Relaxed surfaces of Y2Mn3Ga (R-3m)

Miller indices refer to the conventional cell with roughly a = 5.5 Å, c = 13.5 Å. A slab's termination, or an adsorbate's site, needn't be the most stable one. Unless it was free, the lattice is the bulk crystal's, which may come from another functional.

A (0001) slab (6 Ga, 18 Mn and 12 Y atoms, net moment 1.2 μB), relaxed in r2SCAN with the first 14 atoms held:
36
Lattice="5.5223 0 0 0 9.562 0 0 0 28.8909" pbc="T T F"
Ga 2.724 1.416 12.18
Ga 5.485 6.197 12.18
Y 0.039 2.994 12.75
Y 2.8 7.775 12.75
Mn 4.084 0.591 14.426
Mn 2.835 2.966 14.445
Mn 1.323 5.372 14.426
Mn 0.074 7.747 14.445
Mn 1.323 0.559 14.465
Mn 4.084 5.34 14.465
Y 0.039 2.938 16.141
Y 2.8 7.719 16.141
Ga 2.724 4.515 16.711
Ga 5.485 9.296 16.711
Ga 5.469 3.061 7.889
Y 2.767 4.336 8.167
Y 0.125 0.099 8.256
Mn 4.046 7.063 9.794
Mn 4.073 2.204 9.943
Mn 0.068 4.615 9.941
Mn 1.302 6.979 9.869
Mn 1.349 2.252 9.976
Mn 2.856 9.422 10.001
Y 2.813 4.636 11.536
Y 0.077 9.361 11.545
Y 0.077 6.132 17.346
Y 2.813 1.295 17.355
Mn 0.068 1.317 18.95
Mn 1.349 3.679 18.915
Mn 4.073 3.728 18.947
Mn 2.856 6.071 18.89
Mn 1.302 8.515 19.022
Mn 4.046 8.43 19.097
Y 0.125 5.833 20.634
Y 2.767 1.596 20.723
Ga 5.469 2.871 21.002

A (0001) slab (6 Ga, 18 Mn and 12 Y atoms), relaxed in r2SCAN with the first 12 atoms held:
36
Lattice="5.5223 0 0 0 9.562 0 0 0 28.321" pbc="T T F"
Ga 5.485 3.099 12.18
Ga 2.724 7.88 12.18
Y 2.8 4.676 12.75
Y 0.039 9.457 12.75
Mn 1.323 2.274 14.426
Mn 0.074 4.648 14.445
Mn 4.084 7.055 14.426
Mn 2.835 9.429 14.445
Mn 4.084 2.242 14.465
Mn 1.323 7.023 14.465
Y 2.8 4.62 16.141
Y 0.039 9.401 16.141
Ga 2.723 4.696 7.914
Ga 5.484 9.477 7.914
Y 2.796 1.544 8.143
Y 0.035 6.325 8.143
Mn 0.078 1.502 9.923
Mn 1.292 3.889 9.896
Mn 4.123 3.919 9.945
Mn 2.84 6.283 9.923
Mn 1.362 8.7 9.945
Mn 4.053 8.67 9.896
Y 2.814 1.514 11.536
Y 0.053 6.295 11.536
Ga 2.726 1.404 16.706
Ga 5.487 6.185 16.706
Y 0.076 2.994 17.339
Y 2.838 7.775 17.339
Mn 2.815 2.964 18.905
Mn 0.053 7.745 18.905
Mn 1.288 0.529 19.042
Mn 4.058 0.631 18.985
Mn 4.049 5.31 19.042
Mn 1.297 5.412 18.985
Y 0.115 2.968 20.547
Y 2.877 7.749 20.547

A (10-11) slab (8 Ga, 24 Mn and 16 Y atoms, net moment 2.6 μB), relaxed in r2SCAN with the first 26 atoms held:
48
Lattice="5.5223 0 0 0 9.6651 0 0 0 33.2278" pbc="T T F"
Mn 2.835 3.248 12.132
Mn 0.074 8.081 12.132
Y 0.039 1.649 12.696
Y 2.8 6.482 12.696
Ga 2.724 1.664 14.373
Mn 1.323 4.105 14.381
Mn 4.084 4.056 14.365
Ga 5.485 6.497 14.373
Mn 1.323 8.889 14.365
Mn 4.084 8.937 14.381
Y 0.039 1.679 16.05
Y 2.8 6.512 16.05
Mn 2.835 0.08 16.614
Mn 0.074 4.913 16.614
Y 2.8 3.314 17.178
Y 0.039 8.146 17.178
Mn 4.084 0.888 18.847
Mn 1.323 5.721 18.847
Mn 1.323 0.937 18.863
Ga 5.485 3.329 18.855
Mn 4.084 5.769 18.863
Ga 2.724 8.161 18.855
Y 2.8 3.344 20.532
Y 0.039 8.176 20.532
Mn 0.074 1.744 21.096
Mn 2.835 6.577 21.096
Mn 2.925 6.455 7.801
Y 0.106 4.86 8.242
Y 2.714 9.605 8.286
Mn 4.124 2.423 9.839
Ga 0.011 0.015 9.918
Mn 1.336 2.393 9.865
Ga 2.787 4.809 9.894
Mn 4.154 7.249 9.874
Mn 1.314 7.302 9.864
Y 2.815 0.034 11.51
Y 0.044 4.848 11.53
Y 2.806 0.145 21.698
Y 0.054 4.959 21.718
Ga 0.025 0.184 23.334
Ga 2.772 4.978 23.309
Mn 1.363 2.57 23.389
Mn 4.097 2.6 23.363
Mn 1.393 7.409 23.354
Mn 4.075 7.356 23.364
Y 5.475 5.053 24.942
Y 2.867 0.133 24.986
Mn 0.164 8.203 25.427

A (10-17) slab (12 Ga, 36 Mn and 24 Y atoms, net moment 0.8 μB), relaxed in r2SCAN:
72
Lattice="5.5223 0 0 0 24.2451 0 0 0 26.0202" pbc="T T F"
Mn 1.929 3.986 7.715
Y 2.049 9.174 8.029
Y 4.821 21.283 8.006
Mn 0.448 6.218 8.544
Mn 3.232 6.092 8.626
Mn 3.255 18.319 8.588
Ga 1.932 12.14 8.729
Mn 0.482 18.251 8.692
Ga 4.699 24.237 8.709
Y 4.683 3.123 9.114
Y 1.893 15.27 9.223
Y 1.985 1.033 9.403
Y 4.753 13.104 9.527
Mn 4.77 8.291 9.585
Mn 2.05 20.407 9.569
Ga 4.637 16.493 10.198
Ga 1.86 4.438 10.349
Mn 0.49 10.472 10.339
Mn 3.261 22.601 10.305
Mn 3.231 10.513 10.403
Mn 0.504 22.638 10.362
Y 1.989 7.661 10.99
Y 4.768 19.79 11.002
Mn 4.759 0.62 11.216
Mn 1.952 12.742 11.235
Y 4.715 5.676 11.443
Y 1.977 17.786 11.439
Mn 0.482 2.797 12.033
Mn 3.216 2.823 12.029
Mn 3.257 14.91 12.039
Mn 0.453 14.952 12.007
Ga 4.653 8.898 12.177
Ga 1.905 21.024 12.158
Y 4.716 12.054 12.743
Y 1.96 24.204 12.693
Mn 1.976 5.025 13.01
Mn 4.755 17.148 13.01
Y 1.96 10.092 13.327
Y 4.716 22.241 13.277
Ga 4.653 1.153 13.843
Ga 1.905 13.271 13.862
Mn 3.216 7.227 13.991
Mn 0.482 7.253 13.987
Mn 0.453 19.343 14.013
Mn 3.257 19.386 13.981
Y 4.715 4.375 14.577
Y 1.977 16.51 14.581
Mn 4.759 9.431 14.804
Mn 1.952 21.553 14.785
Y 1.989 2.39 15.03
Y 4.768 14.505 15.019
Mn 3.231 23.782 15.618
Ga 1.86 5.613 15.671
Mn 0.504 11.657 15.658
Mn 3.261 11.694 15.716
Mn 0.49 23.823 15.681
Ga 4.637 17.802 15.822
Mn 4.77 1.76 16.436
Mn 2.05 13.888 16.451
Y 4.753 21.192 16.493
Y 1.985 9.017 16.617
Y 1.893 19.025 16.798
Y 4.683 6.927 16.906
Ga 4.699 10.059 17.311
Mn 0.482 16.044 17.328
Ga 1.932 22.156 17.291
Mn 3.232 3.959 17.394
Mn 3.255 15.977 17.432
Mn 0.448 3.832 17.476
Y 2.049 0.876 17.991
Y 4.821 13.013 18.014
Mn 1.929 6.065 18.305

A (21-31) slab (16 Ga, 48 Mn and 32 Y atoms, net moment 0.2 μB), relaxed in r2SCAN with the first 36 atoms held:
96
Lattice="11.1315 0 0 2.8036 11.9737 0 0 0 29.6584" pbc="T T F"
Y 6.957 10.439 12.791
Y 12.522 10.439 12.791
Mn 1.401 5.42 13.034
Mn 6.967 5.42 13.034
Y 1.376 0.361 13.232
Y 6.942 0.361 13.232
Mn 4.134 9.131 13.832
Mn 9.7 9.131 13.832
Mn 5.473 3.148 13.861
Mn 11.039 3.148 13.861
Ga 2.721 3.158 13.86
Ga 8.287 3.158 13.86
Y 4.142 6.042 14.586
Y 9.707 6.042 14.586
Mn 4.152 1.023 14.829
Mn 9.718 1.023 14.829
Y 6.931 7.937 15.027
Y 12.496 7.937 15.027
Mn 1.319 4.733 15.627
Mn 6.885 4.733 15.627
Ga 2.71 10.734 15.655
Mn 5.462 10.724 15.656
Ga 8.276 10.734 15.655
Mn 11.027 10.724 15.656
Y 1.327 1.644 16.381
Y 6.893 1.644 16.381
Mn 4.141 8.599 16.624
Mn 9.706 8.599 16.624
Y 4.116 3.54 16.821
Y 9.682 3.54 16.821
Mn 4.07 0.336 17.422
Mn 9.636 0.336 17.422
Ga 5.461 6.337 17.449
Ga 11.027 6.337 17.449
Mn 2.647 6.327 17.45
Mn 8.213 6.327 17.45
Mn 7.025 6.551 7.88
Y 1.654 1.618 7.963
Y 7.152 1.622 7.951
Mn 5.541 4.285 8.594
Ga 8.407 4.333 8.61
Mn 11.193 4.328 8.61
Mn 4.264 10.375 8.552
Mn 9.852 10.404 8.581
Ga 2.84 4.303 8.711
Y 4.118 7.195 9.047
Y 9.764 7.252 9.163
Mn 4.273 2.173 9.515
Mn 9.826 2.218 9.466
Y 7.026 9.239 9.567
Y 12.611 9.293 9.627
Mn 8.31 0.017 10.295
Mn 1.395 5.933 10.269
Mn 6.959 5.952 10.291
Ga 8.371 11.947 10.328
Mn 5.548 11.951 10.293
Ga 13.931 11.971 10.32
Y 1.422 2.806 11.026
Y 7 2.824 11.011
Mn 4.183 9.781 11.188
Mn 9.776 9.777 11.192
Y 4.213 4.802 11.468
Y 9.757 4.785 11.453
Mn 2.704 7.577 11.995
Ga 5.526 7.569 12.003
Mn 8.276 7.564 12.028
Ga 11.085 7.568 12.029
Mn 4.164 1.541 12.066
Mn 9.729 1.553 12.06
Y 12.442 9.189 18.147
Y 6.881 9.205 18.167
Mn 1.301 4.268 18.412
Mn 6.878 4.255 18.42
Y 4.123 11.149 18.557
Y 9.688 11.137 18.57
Ga 2.645 1.908 19.232
Ga 8.217 1.923 19.223
Mn 4.044 7.897 19.242
Mn 9.603 7.868 19.203
Mn 5.386 1.91 19.251
Mn 10.953 1.926 19.255
Y 4.028 4.657 19.993
Y 9.612 4.742 20.045
Mn 6.862 11.739 20.137
Mn 12.411 11.765 20.114
Y 6.891 6.761 20.434
Y 12.515 6.763 20.537
Ga 2.625 9.64 20.845
Mn 1.243 3.505 20.874
Mn 6.794 3.473 20.869
Mn 5.328 9.541 20.907
Mn 10.969 9.531 20.882
Ga 8.19 9.594 20.967
Y 6.875 0.345 21.598
Y 1.242 0.374 21.597
Mn 9.642 7.473 21.863

A (02-21) slab (10 Ga, 30 Mn and 20 Y atoms, net moment 0.7 μB), relaxed in r2SCAN with the first 18 atoms held:
60
Lattice="9.6651 0 0 3.3286 10.5284 0 0 0 27.0543" pbc="T T F"
Y 3.314 4.735 11.537
Y 4.978 9.999 11.537
Ga 6.497 0.939 12.352
Ga 8.161 6.203 12.352
Y 1.679 2.327 13.296
Y 3.344 7.591 13.296
Mn 4.105 0.232 13.514
Mn 8.889 0.218 13.505
Mn 5.769 5.497 13.514
Mn 10.553 5.483 13.505
Mn 4.913 2.789 13.622
Mn 6.577 8.053 13.622
Y 8.146 3.287 13.887
Y 9.811 8.551 13.887
Ga 3.329 4.755 14.703
Ga 4.993 10.019 14.703
Y 6.512 0.879 15.647
Y 8.176 6.143 15.647
Ga 6.454 3.763 8.06
Y 1.699 5.178 8.632
Y 3.356 10.453 8.638
Mn 8.821 3.086 8.902
Mn 10.566 8.328 8.929
Y 6.469 0.873 9.032
Mn 4.098 3.133 8.955
Mn 4.896 5.648 8.98
Mn 5.777 8.407 8.999
Mn 3.168 0.413 9.052
Y 8.137 6.128 9.095
Ga 1.657 2.43 10.009
Ga 3.347 7.662 10.026
Y 6.561 3.744 11.045
Y 8.198 9.04 10.995
Mn 8.958 1.638 11.127
Mn 4.077 1.661 11.168
Mn 9.771 4.287 11.188
Mn 5.755 6.903 11.155
Mn 10.615 6.915 11.165
Mn 11.427 9.544 11.205
Mn 5.695 4.061 15.827
Mn 7.357 9.308 15.804
Mn 10.598 4.066 15.925
Mn 12.279 9.339 15.925
Mn 9.73 1.327 16.016
Mn 11.417 6.564 15.992
Y 3.3 1.847 16.12
Y 4.965 7.099 16.233
Ga 8.199 3.297 17.083
Ga 9.814 8.597 17.057
Mn 5.693 2.616 18.032
Mn 7.423 7.873 18.018
Mn 0.988 2.601 18.148
Mn 6.614 5.175 18.13
Mn 2.51 7.884 18.14
Y 5.079 10.025 18.053
Mn 8.213 10.485 18.122
Y 3.399 4.745 18.155
Y 8.009 0.5 18.574
Y 9.772 5.738 18.551
Ga 3.438 1.861 19.077
